Relaxed structures from a DFT study of SF4 adsorbed on bare Co(0001)

They can include metastable forms and reference structures, such as a clean host or a free molecule. Learned potentials proposed many of the starting structures, and made any amorphous part.

A slab (64 Co, 4 F and 1 S atoms, net moment 115.5 μB), relaxed in r2SCAN+rVV10 with the first 32 atoms held:
69
Lattice="9.8533 0 0 -4.9267 8.5332 0 0 0 27" pbc="T T F"
Co 0 1.422 5
Co 2.463 1.422 5
Co 4.927 1.422 5
Co 7.39 1.422 5
Co -1.232 3.555 5
Co 1.232 3.555 5
Co 3.695 3.555 5
Co 6.158 3.555 5
Co -2.463 5.689 5
Co 0 5.689 5
Co 2.463 5.689 5
Co 4.927 5.689 5
Co -3.695 7.822 5
Co -1.232 7.822 5
Co 1.232 7.822 5
Co 3.695 7.822 5
Co 1.232 0.711 7.001
Co 3.695 0.711 7.001
Co 6.158 0.711 7.001
Co 8.622 0.711 7.001
Co 0 2.844 7.001
Co 2.463 2.844 7.001
Co 4.927 2.844 7.001
Co 7.39 2.844 7.001
Co -1.232 4.978 7.001
Co 1.232 4.978 7.001
Co 3.695 4.978 7.001
Co 6.158 4.978 7.001
Co -2.463 7.111 7.001
Co 0 7.111 7.001
Co 2.463 7.111 7.001
Co 4.927 7.111 7.001
Co 7.349 1.45 9.041
Co 1.196 3.574 9.04
Co 2.415 5.711 9.038
Co 4.889 5.713 9.038
Co 1.183 7.845 9.04
Co -1.277 7.855 9.044
Co -0.028 1.437 9.077
Co 2.405 1.437 9.137
Co 4.878 1.448 9.101
Co -1.273 3.582 9.052
Co 3.65 3.572 9.097
Co 6.107 3.574 9.056
Co -2.505 5.714 9.051
Co -0.048 5.711 9.053
Co 3.648 7.844 9.054
Co -3.737 7.864 9.081
Co 6.162 0.704 10.959
Co 8.559 0.734 10.972
Co -0.024 2.883 10.963
Co 7.346 2.873 10.971
Co -1.262 5.001 10.979
Co 1.197 4.988 10.964
Co 3.656 5.047 10.955
Co 6.127 4.987 10.972
Co -2.474 7.131 10.966
Co -0.042 7.137 10.966
Co 2.422 7.127 10.968
Co 4.882 7.104 10.973
Co 3.684 0.723 11.066
Co 2.436 2.893 11.065
Co 4.901 2.872 11.091
Co 1.132 0.695 11.199
F 3.685 2.174 12.545
S 1.073 0.66 13.094
F 4.826 8.495 13.925
F 1.014 1.95 14.034
F -2.751 8.52 14.034

A slab (64 Co, 4 F and 1 S atoms, net moment 114.8 μB), relaxed in r2SCAN+rVV10 with the first 32 atoms held:
69
Lattice="9.8533 0 0 -4.9267 8.5332 0 0 0 27" pbc="T T F"
Co 0 1.422 5
Co 2.463 1.422 5
Co 4.927 1.422 5
Co 7.39 1.422 5
Co -1.232 3.555 5
Co 1.232 3.555 5
Co 3.695 3.555 5
Co 6.158 3.555 5
Co -2.463 5.689 5
Co 0 5.689 5
Co 2.463 5.689 5
Co 4.927 5.689 5
Co -3.695 7.822 5
Co -1.232 7.822 5
Co 1.232 7.822 5
Co 3.695 7.822 5
Co 1.232 0.711 7.001
Co 3.695 0.711 7.001
Co 6.158 0.711 7.001
Co 8.622 0.711 7.001
Co 0 2.844 7.001
Co 2.463 2.844 7.001
Co 4.927 2.844 7.001
Co 7.39 2.844 7.001
Co -1.232 4.978 7.001
Co 1.232 4.978 7.001
Co 3.695 4.978 7.001
Co 6.158 4.978 7.001
Co -2.463 7.111 7.001
Co 0 7.111 7.001
Co 2.463 7.111 7.001
Co 4.927 7.111 7.001
Co -0.034 1.443 9.043
Co 2.431 1.444 9.05
Co -2.501 5.715 9.045
Co 4.89 1.446 9.059
Co 7.351 1.444 9.056
Co -1.274 3.576 9.056
Co 1.195 3.584 9.063
Co 3.658 3.588 9.06
Co 6.118 3.578 9.057
Co -0.031 5.709 9.064
Co 2.417 5.706 9.109
Co 4.88 5.718 9.079
Co -3.739 7.841 9.067
Co -1.268 7.85 9.051
Co 1.203 7.84 9.061
Co 3.66 7.833 9.077
Co 1.206 0.746 10.968
Co 3.671 0.735 10.983
Co 6.128 0.719 10.983
Co 8.58 0.744 10.971
Co -0.045 2.85 10.968
Co 2.442 2.861 10.969
Co 4.886 2.87 10.984
Co 7.348 2.857 10.983
Co -1.282 4.991 10.968
Co 1.147 4.967 11.047
Co 6.135 4.981 10.972
Co -2.479 7.128 10.968
Co -0.029 7.14 10.969
Co 4.923 7.146 11.031
Co 3.676 4.996 11.06
Co 2.437 7.142 11.059
S 3.07 6.077 12.945
F 1.525 5.178 13.091
F 4.594 6.963 13.117
F 3.624 5.096 14.114
F 2.489 7.047 14.11

A slab (64 Co, 4 F and 1 S atoms, net moment 115.6 μB), relaxed in r2SCAN+rVV10 with the first 32 atoms held:
69
Lattice="9.8533 0 0 -4.9267 8.5332 0 0 0 27" pbc="T T F"
Co 0 1.422 5
Co 2.463 1.422 5
Co 4.927 1.422 5
Co 7.39 1.422 5
Co -1.232 3.555 5
Co 1.232 3.555 5
Co 3.695 3.555 5
Co 6.158 3.555 5
Co -2.463 5.689 5
Co 0 5.689 5
Co 2.463 5.689 5
Co 4.927 5.689 5
Co -3.695 7.822 5
Co -1.232 7.822 5
Co 1.232 7.822 5
Co 3.695 7.822 5
Co 1.232 0.711 7.001
Co 3.695 0.711 7.001
Co 6.158 0.711 7.001
Co 8.622 0.711 7.001
Co 0 2.844 7.001
Co 2.463 2.844 7.001
Co 4.927 2.844 7.001
Co 7.39 2.844 7.001
Co -1.232 4.978 7.001
Co 1.232 4.978 7.001
Co 3.695 4.978 7.001
Co 6.158 4.978 7.001
Co -2.463 7.111 7.001
Co 0 7.111 7.001
Co 2.463 7.111 7.001
Co 4.927 7.111 7.001
Co 2.422 1.445 9.036
Co 7.356 1.44 9.027
Co -0.039 1.453 9.038
Co -1.273 7.836 9.03
Co 1.195 7.839 9.03
Co 4.887 1.452 9.062
Co -1.258 3.576 9.088
Co 1.208 3.565 9.108
Co 3.663 3.578 9.09
Co 6.108 3.582 9.068
Co -2.499 5.695 9.057
Co -0.034 5.702 9.088
Co 2.43 5.699 9.051
Co 4.892 5.712 9.08
Co -3.742 7.834 9.058
Co 3.664 7.835 9.057
Co 1.181 0.737 10.948
Co 7.338 2.83 10.941
Co 3.656 0.706 10.953
Co 6.147 0.724 10.955
Co 8.6 0.738 10.955
Co 4.923 2.826 11.043
Co 3.588 5.004 11.034
Co 6.181 4.982 11.03
Co -2.466 7.132 10.951
Co 2.396 7.139 10.952
Co -0.03 7.168 10.955
Co 4.888 7.18 11.038
Co 2.463 2.801 11.063
Co -0.039 2.858 11.077
Co -1.271 4.995 11.061
Co 1.198 5.016 11.054
F 4.907 5.712 12.422
F -0.047 4.314 12.524
S 2.814 3.001 13.011
F 4.576 2.915 13.22
F 2.714 1.571 13.841

A slab (64 Co, 4 F and 1 S atoms, net moment 115.8 μB), relaxed in r2SCAN+rVV10 with the first 32 atoms held:
69
Lattice="9.8533 0 0 -4.9267 8.5332 0 0 0 27" pbc="T T F"
Co 0 1.422 5
Co 2.463 1.422 5
Co 4.927 1.422 5
Co 7.39 1.422 5
Co -1.232 3.555 5
Co 1.232 3.555 5
Co 3.695 3.555 5
Co 6.158 3.555 5
Co -2.463 5.689 5
Co 0 5.689 5
Co 2.463 5.689 5
Co 4.927 5.689 5
Co -3.695 7.822 5
Co -1.232 7.822 5
Co 1.232 7.822 5
Co 3.695 7.822 5
Co 1.232 0.711 7.001
Co 3.695 0.711 7.001
Co 6.158 0.711 7.001
Co 8.622 0.711 7.001
Co 0 2.844 7.001
Co 2.463 2.844 7.001
Co 4.927 2.844 7.001
Co 7.39 2.844 7.001
Co -1.232 4.978 7.001
Co 1.232 4.978 7.001
Co 3.695 4.978 7.001
Co 6.158 4.978 7.001
Co -2.463 7.111 7.001
Co 0 7.111 7.001
Co 2.463 7.111 7.001
Co 4.927 7.111 7.001
Co -1.272 3.576 9.05
Co 1.19 3.581 9.046
Co -2.504 5.715 9.049
Co -0.04 5.713 9.048
Co 2.42 5.713 9.043
Co 4.888 5.717 9.048
Co 3.654 7.843 9.044
Co -0.024 1.438 9.08
Co 2.418 1.434 9.1
Co 4.887 1.446 9.091
Co 7.341 1.441 9.068
Co 3.66 3.568 9.065
Co 6.112 3.572 9.072
Co -3.736 7.864 9.087
Co -1.266 7.854 9.062
Co 1.188 7.855 9.065
Co 3.635 0.69 11.044
Co 8.577 0.725 10.967
Co -0.042 2.874 10.981
Co 2.406 2.901 10.97
Co 7.383 2.882 10.973
Co -1.268 5.001 10.974
Co 1.205 4.999 10.971
Co 3.657 5.004 10.964
Co 6.124 4.998 10.975
Co -2.489 7.111 10.974
Co -0.033 7.092 10.964
Co 2.433 7.128 10.961
Co 4.883 7.115 10.977
Co 6.166 0.701 11.055
Co 4.891 2.915 11.055
Co 1.191 0.73 11.213
F 4.894 1.44 12.457
S 1.184 0.738 13.109
F -0.067 0.32 14.016
F 1.444 2.035 14.008
F -2.76 8.403 14.025

A slab (64 Co, 4 F and 1 S atoms, net moment 115.7 μB), relaxed in r2SCAN+rVV10 with the first 32 atoms held:
69
Lattice="9.8533 0 0 -4.9267 8.5332 0 0 0 27" pbc="T T F"
Co 0 1.422 5
Co 2.463 1.422 5
Co 4.927 1.422 5
Co 7.39 1.422 5
Co -1.232 3.555 5
Co 1.232 3.555 5
Co 3.695 3.555 5
Co 6.158 3.555 5
Co -2.463 5.689 5
Co 0 5.689 5
Co 2.463 5.689 5
Co 4.927 5.689 5
Co -3.695 7.822 5
Co -1.232 7.822 5
Co 1.232 7.822 5
Co 3.695 7.822 5
Co 1.232 0.711 7.001
Co 3.695 0.711 7.001
Co 6.158 0.711 7.001
Co 8.622 0.711 7.001
Co 0 2.844 7.001
Co 2.463 2.844 7.001
Co 4.927 2.844 7.001
Co 7.39 2.844 7.001
Co -1.232 4.978 7.001
Co 1.232 4.978 7.001
Co 3.695 4.978 7.001
Co 6.158 4.978 7.001
Co -2.463 7.111 7.001
Co 0 7.111 7.001
Co 2.463 7.111 7.001
Co 4.927 7.111 7.001
Co 4.887 1.447 9.049
Co 7.348 1.447 9.049
Co -1.271 3.579 9.049
Co 6.115 3.582 9.05
Co -0.037 5.711 9.049
Co 2.419 5.716 9.044
Co 1.191 7.85 9.045
Co -0.036 1.436 9.057
Co 2.42 1.457 9.098
Co 1.207 3.572 9.083
Co 3.64 3.571 9.083
Co -2.505 5.722 9.071
Co 4.887 5.722 9.065
Co -3.733 7.845 9.088
Co -1.283 7.848 9.068
Co 3.663 7.844 9.062
Co 3.705 0.735 10.97
Co 6.123 0.724 10.972
Co 1.173 0.776 11.039
Co 8.555 0.751 10.961
Co -0.054 2.869 10.969
Co 4.905 2.866 10.983
Co 7.359 2.866 10.974
Co -1.264 4.999 10.972
Co 1.194 5.013 10.976
Co 3.664 5.015 10.969
Co 6.127 4.966 10.971
Co -0.025 7.132 10.965
Co 2.427 7.13 10.962
Co -2.455 7.109 11.057
Co 4.848 7.114 11.05
Co 2.433 2.872 11.21
F -3.733 7.847 12.456
S 2.429 2.835 13.105
F 3.196 1.739 13.984
F 1.12 2.683 14.012
F 2.977 4.012 14.041

A slab (64 Co, 4 F and 1 S atoms, net moment 103.3 μB), relaxed in rev-vdW-DF2 with the first 32 atoms held:
69
Lattice="9.8918 0 0 -4.9459 8.5665 0 0 0 27.1053" pbc="T T F"
Co 0 1.428 5.019
Co 2.473 1.428 5.019
Co 4.946 1.428 5.019
Co 7.419 1.428 5.019
Co -1.237 3.569 5.019
Co 1.237 3.569 5.019
Co 3.709 3.569 5.019
Co 6.182 3.569 5.019
Co -2.473 5.711 5.019
Co 0 5.711 5.019
Co 2.473 5.711 5.019
Co 4.946 5.711 5.019
Co -3.709 7.853 5.019
Co -1.237 7.853 5.019
Co 1.237 7.853 5.019
Co 3.709 7.853 5.019
Co 1.237 0.714 7.028
Co 3.709 0.714 7.028
Co 6.182 0.714 7.028
Co 8.656 0.714 7.028
Co 0 2.855 7.028
Co 2.473 2.855 7.028
Co 4.946 2.855 7.028
Co 7.419 2.855 7.028
Co -1.237 4.997 7.028
Co 1.237 4.997 7.028
Co 3.709 4.997 7.028
Co 6.182 4.997 7.028
Co -2.473 7.139 7.028
Co 0 7.139 7.028
Co 2.473 7.139 7.028
Co 4.946 7.139 7.028
Co 0.008 1.422 9.059
Co 2.484 1.424 9.062
Co 4.955 1.424 9.068
Co 7.426 1.42 9.066
Co -1.229 3.564 9.063
Co 1.245 3.571 9.071
Co 3.721 3.575 9.066
Co 6.189 3.565 9.066
Co -2.465 5.708 9.06
Co 0.013 5.705 9.072
Co 2.473 5.702 9.09
Co 4.947 5.716 9.078
Co -3.704 7.847 9.07
Co 1.254 7.846 9.068
Co 3.722 7.837 9.078
Co -1.226 7.852 9.063
Co 1.251 0.73 10.996
Co 3.719 0.716 11.01
Co 6.188 0.711 11.012
Co 8.649 0.722 11.001
Co -0.009 2.838 10.997
Co 2.488 2.844 10.998
Co 7.419 2.85 11.007
Co 4.952 2.855 11.011
Co -1.253 4.989 10.998
Co 6.193 4.98 11.001
Co -2.446 7.136 10.998
Co 0 7.149 11
Co 4.988 7.158 11.043
Co 1.197 4.97 11.051
Co 3.724 4.99 11.065
Co 2.476 7.146 11.063
S 3.109 6.077 12.934
F 1.501 5.143 13.078
F 4.692 6.995 13.107
F 3.673 5.076 14.131
F 2.521 7.059 14.136

A slab (64 Co, 4 F and 1 S atoms, net moment 106.1 μB), relaxed in vdW-DF2 with the first 32 atoms held:
69
Lattice="10.2031 0 0 -5.1016 8.8362 0 0 0 27.9585" pbc="T T F"
Co 0 1.472 5.178
Co 2.55 1.472 5.178
Co 5.102 1.472 5.178
Co 7.652 1.472 5.178
Co -1.276 3.681 5.178
Co 1.276 3.681 5.178
Co 3.826 3.681 5.178
Co 6.377 3.681 5.178
Co -2.55 5.891 5.178
Co 0 5.891 5.178
Co 2.55 5.891 5.178
Co 5.102 5.891 5.178
Co -3.826 8.1 5.178
Co -1.276 8.1 5.178
Co 1.276 8.1 5.178
Co 3.826 8.1 5.178
Co 1.276 0.736 7.249
Co 3.826 0.736 7.249
Co 6.377 0.736 7.249
Co 8.928 0.736 7.249
Co 0 2.945 7.249
Co 2.55 2.945 7.249
Co 5.102 2.945 7.249
Co 7.652 2.945 7.249
Co -1.276 5.155 7.249
Co 1.276 5.155 7.249
Co 3.826 5.155 7.249
Co 6.377 5.155 7.249
Co -2.55 7.363 7.249
Co 0 7.363 7.249
Co 2.55 7.363 7.249
Co 5.102 7.363 7.249
Co 5.11 1.468 9.336
Co 7.662 1.464 9.331
Co 3.828 3.684 9.33
Co 6.382 3.681 9.33
Co 5.108 5.901 9.347
Co 1.288 8.085 9.334
Co 3.847 8.086 9.345
Co 0.018 1.468 9.353
Co 2.551 1.46 9.357
Co -1.262 3.679 9.37
Co 1.278 3.684 9.381
Co -2.536 5.894 9.357
Co 0.01 5.876 9.386
Co 2.546 5.879 9.381
Co -3.812 8.097 9.374
Co -1.275 8.09 9.36
Co 6.384 0.739 11.332
Co 3.876 0.758 11.331
Co 8.893 0.758 11.313
Co 2.609 2.919 11.326
Co 5.11 2.941 11.332
Co 7.623 2.925 11.316
Co 6.38 5.106 11.317
Co 0.013 7.413 11.33
Co 1.281 0.814 11.405
Co 0.025 2.889 11.404
Co 3.892 5.122 11.382
Co -1.311 5.192 11.409
Co -2.474 7.322 11.41
Co 5.087 7.348 11.377
Co 2.563 7.431 11.381
Co 1.287 5.151 11.51
F -3.803 8.108 12.827
F -0.252 4.269 12.892
S 2.578 5.927 13.093
F 2.874 4.68 14.329
F 1.538 6.739 14.292

The free adsorbate (4 F and 1 S atoms), relaxed in rev-vdW-DF2:
5
pbc="F F F"
S 0.428 0.097 -0.013
F -0.285 -1.314 0.04
F -0.827 1.061 -0.007
F 0.302 0.035 -1.69
F 0.382 0.12 1.67

The free adsorbate (4 F and 1 S atoms), relaxed in vdW-DF2:
5
pbc="F F F"
S 0.43 0.098 -0.013
F -0.295 -1.336 0.041
F -0.845 1.076 -0.008
F 0.315 0.038 -1.728
F 0.396 0.124 1.707

A slab (64 Co, 4 F and 1 S atoms, net moment 104.2 μB), relaxed in rev-vdW-DF2 with the first 32 atoms held:
69
Lattice="9.8918 0 0 -4.9459 8.5665 0 0 0 27.1053" pbc="T T F"
Co 0 1.428 5.019
Co 2.473 1.428 5.019
Co 4.946 1.428 5.019
Co 7.419 1.428 5.019
Co -1.237 3.569 5.019
Co 1.237 3.569 5.019
Co 3.709 3.569 5.019
Co 6.182 3.569 5.019
Co -2.473 5.711 5.019
Co 0 5.711 5.019
Co 2.473 5.711 5.019
Co 4.946 5.711 5.019
Co -3.709 7.853 5.019
Co -1.237 7.853 5.019
Co 1.237 7.853 5.019
Co 3.709 7.853 5.019
Co 1.237 0.714 7.028
Co 3.709 0.714 7.028
Co 6.182 0.714 7.028
Co 8.656 0.714 7.028
Co 0 2.855 7.028
Co 2.473 2.855 7.028
Co 4.946 2.855 7.028
Co 7.419 2.855 7.028
Co -1.237 4.997 7.028
Co 1.237 4.997 7.028
Co 3.709 4.997 7.028
Co 6.182 4.997 7.028
Co -2.473 7.139 7.028
Co 0 7.139 7.028
Co 2.473 7.139 7.028
Co 4.946 7.139 7.028
Co 4.954 1.426 9.049
Co 0.009 1.429 9.071
Co 2.471 1.433 9.076
Co 7.421 1.416 9.072
Co -1.227 3.559 9.065
Co 1.244 3.572 9.087
Co 3.707 3.566 9.066
Co 6.187 3.563 9.05
Co -2.469 5.716 9.066
Co 0.011 5.705 9.066
Co 2.47 5.709 9.072
Co 4.955 5.721 9.062
Co -1.243 7.847 9.063
Co -3.702 7.851 9.081
Co 1.239 7.863 9.057
Co 3.726 7.851 9.071
Co 1.248 0.71 11.03
Co 3.731 0.724 10.981
Co 8.686 0.73 11.042
Co -0.023 2.849 11.039
Co 4.939 2.863 10.986
Co 7.42 2.874 10.998
Co -1.258 5.006 10.98
Co 3.743 5.011 10.981
Co 6.186 4.957 10.982
Co -0.006 7.129 10.983
Co 2.471 7.128 10.994
Co 6.112 0.707 11.079
Co 2.52 2.833 11.059
Co 1.238 5.045 11.063
Co -2.424 7.109 11.061
Co 4.922 7.105 11.056
F 1.252 3.574 12.488
F -3.682 7.837 12.495
S 7.42 0.715 12.675
F 7.409 1.902 13.862
F 2.473 8.095 13.86

A slab (64 Co, 4 F and 1 S atoms, net moment 106.3 μB), relaxed in vdW-DF2 with the first 32 atoms held:
69
Lattice="10.2031 0 0 -5.1016 8.8362 0 0 0 27.9585" pbc="T T F"
Co 0 1.472 5.178
Co 2.55 1.472 5.178
Co 5.102 1.472 5.178
Co 7.652 1.472 5.178
Co -1.276 3.681 5.178
Co 1.276 3.681 5.178
Co 3.826 3.681 5.178
Co 6.377 3.681 5.178
Co -2.55 5.891 5.178
Co 0 5.891 5.178
Co 2.55 5.891 5.178
Co 5.102 5.891 5.178
Co -3.826 8.1 5.178
Co -1.276 8.1 5.178
Co 1.276 8.1 5.178
Co 3.826 8.1 5.178
Co 1.276 0.736 7.249
Co 3.826 0.736 7.249
Co 6.377 0.736 7.249
Co 8.928 0.736 7.249
Co 0 2.945 7.249
Co 2.55 2.945 7.249
Co 5.102 2.945 7.249
Co 7.652 2.945 7.249
Co -1.276 5.155 7.249
Co 1.276 5.155 7.249
Co 3.826 5.155 7.249
Co 6.377 5.155 7.249
Co -2.55 7.363 7.249
Co 0 7.363 7.249
Co 2.55 7.363 7.249
Co 5.102 7.363 7.249
Co 5.121 1.464 9.337
Co 6.387 3.672 9.331
Co 5.117 5.9 9.349
Co 1.284 8.111 9.344
Co 0.014 1.468 9.368
Co 2.553 1.476 9.366
Co 7.661 1.456 9.37
Co -1.257 3.667 9.35
Co 1.289 3.681 9.378
Co 3.827 3.672 9.354
Co -2.542 5.896 9.354
Co 0.018 5.879 9.35
Co 2.552 5.881 9.357
Co -3.813 8.095 9.374
Co -1.28 8.091 9.351
Co 3.851 8.099 9.363
Co 3.857 0.747 11.321
Co 5.101 2.95 11.324
Co 7.657 2.979 11.333
Co 6.383 5.104 11.322
Co -1.298 5.164 11.319
Co 3.871 5.163 11.321
Co 2.554 7.338 11.326
Co -0.002 7.352 11.319
Co 1.294 0.743 11.38
Co 6.3 0.725 11.446
Co 8.96 0.756 11.408
Co -0.04 2.927 11.386
Co 2.626 2.907 11.412
Co 1.279 5.225 11.414
Co -2.473 7.32 11.418
Co 5.061 7.313 11.407
F 1.294 3.688 12.833
F -3.799 8.074 12.845
S 7.648 0.72 13.098
F 7.627 1.982 14.311
F 2.518 8.311 14.324
